Relaxed structures from a DFT study of these cases:
- the sublimation Al2(C6H14NO)2(Me)4(s) → Al2(C6H14NO)2(Me)4(g) (C6H14NO has SMILES CNCC(C)(C)C[O-]); molecular crystal, 2 formula units per primitive cell
- the sublimation 1/2 Al2(C6H14NO)2(Me)4(s) → AlC8H20NO(g) (C6H14NO has SMILES CNCC(C)(C)C[O-]); molecular crystal, 2 formula units per primitive cell
- solid Al2(C6H14NO)2(Me)4 (C6H14NO has SMILES CNCC(C)(C)C[O-]); molecular crystal, 2 formula units per primitive cell
- gaseous Al2(C6H14NO)2(Me)4 (C6H14NO has SMILES CNCC(C)(C)C[O-]); 2 formula units per primitive cell
- gaseous AlC8H20NO, the monomer of Al2(C6H14NO)2(Me)4 (C6H14NO has SMILES CNCC(C)(C)C[O-]); 2 formula units per primitive cell

They can include metastable forms, forms that only their symmetry keeps from distorting, and reference structures, such as a clean host or a free molecule. Many lattices were held, and may come from another functional.

The crystal (AlC8H20NO), relaxed in rev-vdW-DF2 with the lattice free:
{"group": "P2_1/c", "cell": {"a": 8.366, "b": 11.602, "c": 11.473, "beta": 111.46}, "sites": [["Al", "4e", 0.0431, 0.0354, 0.388], ["C", "4e", 0.0628, 0.5868, 0.3931], ["C", "4e", 0.1198, 0.6081, 0.8273], ["C", "4e", 0.1698, 0.187, 0.4144], ["C", "4e", 0.3155, 0.5642, 0.3408], ["C", "4e", 0.3215, 0.0068, 0.6364], ["C", "4e", 0.3862, 0.702, 0.1947], ["C", "4e", 0.4012, 0.5782, 0.2443], ["C", "4e", 0.4087, 0.0467, 0.191], ["H", "4e", 0.0412, 0.6769, 0.8468], ["H", "4e", 0.0683, 0.0046, 0.9195], ["H", "4e", 0.0717, 0.1153, 0.1412], ["H", "4e", 0.1053, 0.6149, 0.7281], ["H", "4e", 0.1163, 0.2472, 0.4659], ["H", "4e", 0.1304, 0.6872, 0.2748], ["H", "4e", 0.137, 0.6378, 0.4769], ["H", "4e", 0.1638, 0.2326, 0.3284], ["H", "4e", 0.2525, 0.7246, 0.137], ["H", "4e", 0.2553, 0.6274, 0.885], ["H", "4e", 0.3075, 0.1778, 0.4725], ["H", "4e", 0.3206, 0.0275, 0.8688], ["H", "4e", 0.339, 0.0958, 0.6748], ["H", "4e", 0.3425, 0.0503, 0.2581], ["H", "4e", 0.3448, 0.1074, 0.1139], ["H", "4e", 0.3879, 0.6144, 0.4264], ["H", "4e", 0.393, 0.5412, 0.6516], ["H", "4e", 0.3934, 0.0009, 0.5723], ["H", "4e", 0.4335, 0.7357, 0.7725], ["H", "4e", 0.4638, 0.7121, 0.1355], ["N", "4e", 0.1332, 0.5999, 0.2933], ["O", "4e", 0.145, 0.5134, 0.066]]}

A free molecule (2 Al, 16 C, 40 H, 2 N and 2 O atoms), relaxed in rev-vdW-DF2:
62
pbc="F F F"
H 1.935 0.741 2.685
H 2.737 2.116 3.514
H 3.595 1.18 2.266
H 4.113 3.124 0.783
H 3.461 4.169 2.068
H 2.855 4.326 0.399
H -1.935 -0.741 -2.685
H -2.737 -2.116 -3.514
H -3.595 -1.18 -2.266
H -4.113 -3.124 -0.783
H -3.461 -4.169 -2.068
H -2.855 -4.326 -0.399
H 1.538 2.517 -0.625
H 2.784 1.322 -0.177
H -1.538 -2.517 0.625
H -2.784 -1.322 0.177
H -1.09 3.8 3.707
H -2.148 2.437 3.203
H -1.803 3.761 2.063
H 1.09 -3.8 -3.707
H 2.148 -2.437 -3.203
H 1.803 -3.761 -2.063
H 1.11 4.008 2.729
H 0.466 3.91 1.069
H -1.11 -4.008 -2.729
H -0.466 -3.91 -1.069
H -2.186 -0.903 2.523
H -1.289 0.194 3.562
H -0.445 -1.107 2.71
H -2.558 1.396 -0.91
H -1.78 2.867 -0.32
H -3.101 2.137 0.603
H 2.186 0.903 -2.523
H 1.289 -0.194 -3.562
H 0.445 1.107 -2.71
H 2.558 -1.396 0.91
H 1.78 -2.867 0.32
H 3.101 -2.137 -0.603
H 0.139 1.812 3.099
H -0.139 -1.812 -3.099
O 0.857 0.776 0.282
O -0.857 -0.776 -0.282
C 2.616 1.596 2.549
C 3.198 3.606 1.159
C -2.616 -1.596 -2.549
C -3.198 -3.606 -1.159
C 1.839 1.792 0.159
C -1.839 -1.792 -0.159
C 2.118 2.557 1.46
C -2.118 -2.557 -1.46
C -1.379 3.144 2.866
C 1.379 -3.144 -2.866
C 0.854 3.304 1.908
C -0.854 -3.304 -1.908
C -1.238 -0.341 2.597
C -2.203 1.897 0.007
C 1.238 0.341 -2.597
C 2.203 -1.897 -0.007
N -0.224 2.396 2.338
N 0.224 -2.396 -2.338
Al -0.864 0.767 0.961
Al 0.864 -0.767 -0.961

A free molecule (1 Al, 8 C, 20 H, 1 N and 1 O atoms), relaxed in rev-vdW-DF2:
31
pbc="F F F"
H -1.802 1.552 0.51
H -2.036 0.879 2.162
H -3.256 0.624 0.89
H -3.232 -1.876 0.952
H -2.195 -1.734 2.392
H -1.688 -2.761 1.024
H -1.139 -1.753 -1.163
H -2.634 -0.782 -1.178
H 2.085 0.529 2.345
H 2.691 1.41 0.899
H 2.684 -0.375 0.917
H 0.012 -0.658 2.228
H 0.474 -1.556 0.758
H 1.194 2.655 -2.917
H 2.369 2.667 -1.6
H 0.692 3.183 -1.31
H 1.971 -1.071 -3.023
H 1.733 -1.881 -1.474
H 3.062 -0.722 -1.68
H 0.309 1.375 0.914
O -0.921 0.283 -1.58
C -2.173 0.688 1.084
C -2.187 -1.815 1.293
C -1.563 -0.758 -0.892
C -1.486 -0.613 0.649
C 2.142 0.523 1.243
C -0.021 -0.638 1.12
C 1.315 2.442 -1.841
C 2.003 -0.912 -1.931
N 0.793 0.513 0.634
Al 0.805 0.582 -1.427
